Relaxed structures: Fm-3m HfO2(111) on I-42d MgSiAs2(100)

6 cells of HfO2(111) on 1 of MgSiAs2(100), with [1-21] along [010]; the film is strained by −0.2% and −4.4% in the plane and +3.0% along its normal. The learned potential PET-MAD placed the film on the substrate, for up to three pairs of terminations. DFT then relaxed up to 6 Å on each side of the interface, with the rest of the substrate held and the rest of the film rigid, and the same atoms of each slab alone.

The interface (32 As, 42 Hf, 16 Mg, 84 O and 16 Si atoms), relaxed in r2SCAN+rVV10:
190
Lattice="5.9008 0 0 0 10.6697 0 0 0 60.48" pbc="T T F"
Si 5.177 6.379 7.788
As 2.056 1.557 9.271
As 5.108 4.639 9.281
Mg 0.408 10.383 9.389
As 0.957 6.448 9.498
As 4.189 9.03 9.573
Si 2.952 0.053 10.824
Mg 0.185 2.61 10.82
Mg 3.007 5.276 10.821
Si 5.774 7.956 11.011
As 1.447 9.343 12.128
As 4.251 1.348 12.347
As 4.557 6.618 12.463
As 1.49 4.01 12.583
Mg 0 0 13.858
Si 2.95 2.667 13.858
Si 0 5.335 13.858
Mg 2.95 8.002 13.858
As 4.426 4.001 15.12
As 1.688 1.334 15.333
As 1.262 6.669 15.333
As 4.426 9.336 15.546
Si 2.95 0 16.808
Mg 0 2.667 16.808
Mg 2.95 5.335 16.808
Si 0 8.002 16.808
As 1.475 9.336 18.07
As 4.213 1.334 18.283
As 4.638 6.669 18.283
As 1.475 4.001 18.496
Mg 0 0 19.758
Si 2.95 2.667 19.758
Si 0 5.335 19.758
Mg 2.95 8.002 19.758
As 4.426 4.001 21.021
As 1.688 1.334 21.234
As 1.262 6.669 21.234
As 4.426 9.336 21.446
Si 2.95 0 22.709
Mg 0 2.667 22.709
Mg 2.95 5.335 22.709
Si 0 8.002 22.709
As 1.475 9.336 23.971
As 4.213 1.334 24.184
As 4.638 6.669 24.184
As 1.475 4.001 24.397
Mg 0 0 25.659
Si 2.95 2.667 25.659
Si 0 5.335 25.659
Mg 2.95 8.002 25.659
As 4.423 4.002 26.984
As 1.677 1.388 27.119
As 1.26 6.648 27.189
As 4.457 9.245 27.241
Si 2.925 10.57 28.401
Mg 0.037 2.642 28.711
Mg 3.063 5.507 28.735
Si 5.835 7.95 28.684
As 1.262 9.615 29.773
As 4.433 0.759 30.044
As 4.729 6.736 30.332
As 1.619 3.946 30.564
Si 2.932 2.187 30.943
Mg 3.392 8.87 30.924
O 3.111 2.091 32.632
O 2.9 6.024 32.931
O 3.03 9.392 32.883
O 5.572 4.147 33.042
O 5.762 0.507 33.158
O 5.77 7.709 33.232
Hf 1.791 4.21 33.335
Hf 4.77 5.922 33.742
Hf 1.843 0.53 33.871
Hf 4.903 2.35 33.864
Hf 1.838 7.582 33.943
Hf 4.836 9.454 33.918
O 1.091 2.434 34.263
O 3.54 3.972 34.539
O 0.986 5.754 34.507
O 1.08 9.448 34.618
O 3.739 0.603 34.684
O 3.752 7.696 34.732
O 4.921 2.367 35.944
O 4.79 5.803 35.912
O 4.833 9.48 35.997
O 1.661 0.635 36.057
O 1.665 7.593 36.089
O 1.704 4.069 36.31
Hf 3.722 4.097 36.705
Hf 3.766 0.552 36.809
Hf 3.752 7.623 36.822
Hf 0.81 9.44 36.839
Hf 0.787 5.809 36.85
Hf 0.83 2.361 36.962
O 2.82 9.444 37.51
O 2.889 2.282 37.57
O 2.848 5.898 37.558
O 5.663 7.651 37.62
O 5.678 0.539 37.659
O 5.61 4.104 37.675
O 3.678 0.539 39.078
O 0.727 2.318 39.078
O 3.678 4.096 39.078
O 0.727 5.874 39.078
O 3.678 7.653 39.078
O 0.727 9.431 39.078
Hf 5.662 0.54 39.848
Hf 2.711 2.318 39.848
Hf 5.662 4.096 39.848
Hf 2.711 5.875 39.848
Hf 5.662 7.653 39.848
Hf 2.711 9.431 39.848
O 1.744 0.539 40.616
O 4.694 2.317 40.616
O 1.744 4.096 40.616
O 4.694 5.874 40.616
O 1.744 7.652 40.616
O 4.694 9.431 40.616
O 5.645 0.539 42.073
O 2.694 2.318 42.073
O 5.645 4.096 42.073
O 2.694 5.874 42.073
O 5.645 7.653 42.073
O 2.694 9.431 42.073
Hf 1.728 0.54 42.844
Hf 4.678 2.318 42.844
Hf 1.728 4.096 42.844
Hf 4.678 5.875 42.844
Hf 1.728 7.653 42.844
Hf 4.678 9.431 42.844
O 3.711 0.539 43.611
O 0.76 2.317 43.611
O 3.711 4.096 43.611
O 0.76 5.874 43.611
O 3.711 7.652 43.611
O 0.76 9.431 43.611
O 1.711 0.539 45.068
O 4.661 2.318 45.068
O 1.711 4.096 45.068
O 4.661 5.874 45.068
O 1.711 7.653 45.068
O 4.661 9.431 45.068
Hf 3.695 0.54 45.839
Hf 0.744 2.318 45.839
Hf 3.695 4.096 45.839
Hf 0.744 5.875 45.839
Hf 3.695 7.653 45.839
Hf 0.744 9.431 45.839
O 5.678 0.539 46.607
O 2.727 2.317 46.607
O 5.678 4.096 46.607
O 2.727 5.874 46.607
O 5.678 7.652 46.607
O 2.727 9.431 46.607
O 3.642 0.539 48.072
O 0.692 2.317 48.072
O 3.642 4.095 48.072
O 0.692 5.874 48.072
O 3.642 7.652 48.072
O 0.692 9.43 48.072
Hf 5.616 0.538 48.844
Hf 2.666 2.316 48.844
Hf 5.616 4.094 48.844
Hf 2.666 5.873 48.844
Hf 5.616 7.651 48.844
Hf 2.666 9.429 48.844
O 1.696 0.538 49.62
O 4.646 2.317 49.62
O 1.696 4.095 49.62
O 4.646 5.873 49.62
O 1.696 7.652 49.62
O 4.646 9.43 49.62
O 5.562 0.537 51.028
O 2.612 2.316 51.028
O 5.562 4.094 51.028
O 2.612 5.872 51.028
O 5.562 7.651 51.028
O 2.612 9.429 51.028
Hf 1.666 0.535 51.798
Hf 4.616 2.314 51.798
Hf 1.666 4.092 51.798
Hf 4.616 5.87 51.798
Hf 1.666 7.649 51.798
Hf 4.616 9.427 51.798
O 3.6 0.539 52.645
O 0.649 2.317 52.645
O 3.6 4.095 52.645
O 0.649 5.874 52.645
O 3.6 7.652 52.645
O 0.649 9.43 52.645

The strained slab of Fm-3m HfO2(111) alone (42 Hf and 84 O atoms), relaxed in r2SCAN+rVV10:
126
Lattice="5.9008 0 0 0 10.6697 0 0 0 33.6" pbc="T T F"
O 5.775 0.534 6.996
O 2.826 2.312 6.995
O 5.775 4.091 6.996
O 2.826 5.868 6.995
O 5.775 7.648 6.996
O 2.826 9.426 6.995
Hf 1.81 0.535 7.836
Hf 4.759 2.312 7.836
Hf 1.809 4.091 7.836
Hf 4.759 5.868 7.836
Hf 1.809 7.648 7.837
Hf 4.76 9.425 7.835
O 3.812 0.534 8.608
O 0.863 2.312 8.606
O 3.812 4.09 8.607
O 0.863 5.87 8.606
O 3.811 7.647 8.607
O 0.863 9.426 8.607
O 1.771 0.535 10.019
O 4.723 2.313 10.018
O 1.771 4.091 10.019
O 4.723 5.869 10.018
O 1.771 7.648 10.019
O 4.723 9.426 10.018
Hf 3.75 0.534 10.795
Hf 0.8 2.313 10.795
Hf 3.75 4.091 10.796
Hf 0.8 5.869 10.796
Hf 3.75 7.648 10.795
Hf 0.8 9.426 10.796
O 5.725 0.534 11.57
O 2.776 2.313 11.569
O 5.725 4.091 11.57
O 2.776 5.869 11.569
O 5.725 7.648 11.57
O 2.776 9.426 11.569
O 3.687 0.535 13.036
O 0.736 2.313 13.036
O 3.687 4.091 13.036
O 0.736 5.87 13.036
O 3.687 7.648 13.036
O 0.736 9.426 13.036
Hf 5.67 0.535 13.806
Hf 2.72 2.313 13.806
Hf 5.67 4.092 13.806
Hf 2.72 5.87 13.806
Hf 5.67 7.648 13.806
Hf 2.72 9.426 13.806
O 1.752 0.535 14.574
O 4.703 2.313 14.574
O 1.752 4.091 14.574
O 4.703 5.869 14.574
O 1.752 7.648 14.574
O 4.703 9.426 14.574
O 5.654 0.535 16.031
O 2.703 2.313 16.031
O 5.654 4.091 16.031
O 2.703 5.87 16.031
O 5.654 7.648 16.031
O 2.703 9.426 16.031
Hf 1.737 0.535 16.801
Hf 4.687 2.313 16.801
Hf 1.737 4.092 16.801
Hf 4.687 5.87 16.801
Hf 1.737 7.648 16.801
Hf 4.687 9.426 16.801
O 3.72 0.535 17.569
O 0.769 2.313 17.569
O 3.72 4.091 17.569
O 0.769 5.869 17.569
O 3.72 7.648 17.569
O 0.769 9.426 17.569
O 1.72 0.535 19.026
O 4.67 2.313 19.026
O 1.72 4.091 19.026
O 4.67 5.87 19.026
O 1.72 7.648 19.026
O 4.67 9.426 19.026
Hf 3.704 0.535 19.797
Hf 0.753 2.313 19.797
Hf 3.704 4.092 19.797
Hf 0.753 5.87 19.797
Hf 3.704 7.648 19.797
Hf 0.753 9.426 19.797
O 5.686 0.535 20.564
O 2.736 2.313 20.564
O 5.686 4.091 20.564
O 2.736 5.869 20.564
O 5.686 7.648 20.564
O 2.736 9.426 20.564
O 3.651 0.534 22.03
O 0.701 2.312 22.03
O 3.651 4.091 22.03
O 0.701 5.869 22.03
O 3.651 7.647 22.03
O 0.701 9.426 22.03
Hf 5.625 0.533 22.802
Hf 2.675 2.312 22.802
Hf 5.625 4.09 22.802
Hf 2.675 5.868 22.802
Hf 5.625 7.646 22.802
Hf 2.675 9.425 22.802
O 1.705 0.534 23.578
O 4.655 2.312 23.578
O 1.705 4.09 23.578
O 4.655 5.869 23.578
O 1.705 7.647 23.578
O 4.655 9.425 23.578
O 5.571 0.533 24.986
O 2.621 2.311 24.986
O 5.571 4.09 24.986
O 2.621 5.868 24.986
O 5.571 7.646 24.986
O 2.621 9.424 24.986
Hf 1.675 0.531 25.756
Hf 4.625 2.309 25.756
Hf 1.675 4.087 25.756
Hf 4.625 5.866 25.756
Hf 1.675 7.644 25.756
Hf 4.625 9.422 25.756
O 3.609 0.534 26.602
O 0.658 2.313 26.602
O 3.609 4.091 26.602
O 0.658 5.869 26.602
O 3.609 7.647 26.602
O 0.658 9.426 26.602

The interface (32 As, 42 Hf, 16 Mg, 84 O and 16 Si atoms), relaxed in r2SCAN+rVV10:
190
Lattice="5.9008 0 0 0 10.6697 0 0 0 57.6" pbc="T T F"
As 1.778 7.578 6.551
As 3.775 9.164 6.804
Si 5.88 8.213 8.118
Si 2.552 0.045 8.174
Mg 2.563 5.86 8.311
Mg 0.601 1.802 8.492
As 4.123 1.326 9.463
As 4.724 6.591 9.46
As 1.462 3.968 9.748
As 1.255 9.426 9.683
Si 2.983 2.676 11.036
Mg 2.996 7.977 11.039
Si 5.893 5.321 11.054
Mg 5.717 0.164 11.205
As 4.426 4.001 12.328
As 1.688 1.334 12.541
As 1.262 6.669 12.541
As 4.426 9.336 12.753
Si 2.95 0 14.016
Mg 0 2.667 14.016
Mg 2.95 5.335 14.016
Si 0 8.002 14.016
As 1.475 9.336 15.278
As 4.213 1.334 15.491
As 4.638 6.669 15.491
As 1.475 4.001 15.704
Mg 0 0 16.966
Si 2.95 2.667 16.966
Si 0 5.335 16.966
Mg 2.95 8.002 16.966
As 4.426 4.001 18.229
As 1.688 1.334 18.442
As 1.262 6.669 18.442
As 4.426 9.336 18.654
Si 2.95 0 19.917
Mg 0 2.667 19.917
Mg 2.95 5.335 19.917
Si 0 8.002 19.917
As 1.475 9.336 21.179
As 4.213 1.334 21.392
As 4.638 6.669 21.392
As 1.475 4.001 21.605
Mg 0 0 22.867
Si 2.95 2.667 22.867
Si 0 5.335 22.867
Mg 2.95 8.002 22.867
As 4.426 4.001 24.13
As 1.688 1.334 24.342
As 1.262 6.669 24.342
As 4.431 9.301 24.568
Mg 3.354 5.8 25.618
Mg 0.004 2.632 25.836
Si 2.919 10.591 25.835
Si 0.038 8.059 25.872
As 1.761 4.291 26.815
As 1.541 9.234 27.241
As 4.259 1.128 27.301
As 4.777 6.868 27.52
Si 3.016 2.892 28.204
Si 0.598 5.537 28.482
Mg 2.59 7.323 29.035
Mg 5.804 10.442 29.045
As 1.085 2.124 29.378
As 5.118 3.804 29.387
O 2.809 7.484 30.99
O 5.593 9.971 31.02
O 2.611 0.472 31.319
O 2.538 4.199 31.365
O 5.352 5.801 31.58
O 5.298 2.246 31.734
Hf 1.476 2.366 32.004
Hf 4.405 4.053 32.168
Hf 1.451 5.85 32.181
Hf 1.489 9.621 32.249
Hf 4.405 0.539 32.278
Hf 4.412 7.509 32.262
O 0.58 7.81 32.444
O 3.478 9.326 32.946
O 0.657 4.049 32.994
O 0.69 0.588 33.089
O 3.245 2.3 33.075
O 3.343 5.968 33.092
O 4.417 0.506 34.39
O 4.419 4.112 34.378
O 1.266 6.006 34.375
O 4.553 7.653 34.395
O 1.397 9.329 34.425
O 1.361 2.342 34.742
Hf 3.366 2.342 35.19
Hf 0.438 4.105 35.193
Hf 3.415 5.88 35.22
Hf 3.417 9.424 35.203
Hf 0.456 0.584 35.265
Hf 0.462 7.666 35.374
O 2.456 4.197 35.947
O 2.469 0.472 35.961
O 5.271 2.311 36.038
O 2.5 7.645 35.996
O 5.331 5.877 36.064
O 5.352 9.444 36.053
O 0.38 0.545 37.486
O 3.331 2.324 37.486
O 0.38 4.102 37.486
O 3.331 5.88 37.486
O 0.38 7.659 37.486
O 3.331 9.437 37.486
Hf 2.364 0.546 38.256
Hf 5.315 2.324 38.256
Hf 2.364 4.102 38.256
Hf 5.315 5.88 38.256
Hf 2.364 7.659 38.256
Hf 5.315 9.437 38.256
O 4.347 0.545 39.024
O 1.397 2.323 39.024
O 4.347 4.102 39.024
O 1.397 5.88 39.024
O 4.347 7.658 39.024
O 1.397 9.437 39.024
O 2.347 0.545 40.481
O 5.298 2.324 40.481
O 2.347 4.102 40.481
O 5.298 5.88 40.481
O 2.347 7.659 40.481
O 5.298 9.437 40.481
Hf 4.331 0.546 41.252
Hf 1.381 2.324 41.252
Hf 4.331 4.102 41.252
Hf 1.381 5.88 41.252
Hf 4.331 7.659 41.252
Hf 1.381 9.437 41.252
O 0.413 0.545 42.02
O 3.364 2.323 42.02
O 0.413 4.102 42.02
O 3.364 5.88 42.02
O 0.413 7.658 42.02
O 3.364 9.437 42.02
O 4.314 0.545 43.476
O 1.364 2.324 43.476
O 4.314 4.102 43.476
O 1.364 5.88 43.476
O 4.314 7.659 43.476
O 1.364 9.437 43.476
Hf 0.397 0.546 44.247
Hf 3.348 2.324 44.247
Hf 0.397 4.102 44.247
Hf 3.348 5.88 44.247
Hf 0.397 7.659 44.247
Hf 3.348 9.437 44.247
O 2.38 0.545 45.015
O 5.331 2.323 45.015
O 2.38 4.102 45.015
O 5.331 5.88 45.015
O 2.38 7.658 45.015
O 5.331 9.437 45.015
O 0.345 0.545 46.481
O 3.295 2.323 46.481
O 0.345 4.101 46.481
O 3.295 5.879 46.481
O 0.345 7.658 46.481
O 3.295 9.436 46.481
Hf 2.319 0.544 47.252
Hf 5.269 2.322 47.252
Hf 2.319 4.1 47.252
Hf 5.269 5.879 47.252
Hf 2.319 7.657 47.252
Hf 5.269 9.435 47.252
O 4.3 0.544 48.028
O 1.349 2.323 48.028
O 4.3 4.101 48.028
O 1.349 5.879 48.028
O 4.3 7.657 48.028
O 1.349 9.436 48.028
O 2.265 0.543 49.436
O 5.215 2.322 49.436
O 2.265 4.1 49.436
O 5.215 5.878 49.436
O 2.265 7.657 49.436
O 5.215 9.435 49.436
Hf 4.269 0.541 50.206
Hf 1.319 2.32 50.206
Hf 4.269 4.098 50.206
Hf 1.319 5.876 50.206
Hf 4.269 7.654 50.206
Hf 1.319 9.433 50.206
O 0.302 0.545 51.053
O 3.253 2.323 51.053
O 0.302 4.101 51.053
O 3.253 5.88 51.053
O 0.302 7.658 51.053
O 3.253 9.436 51.053
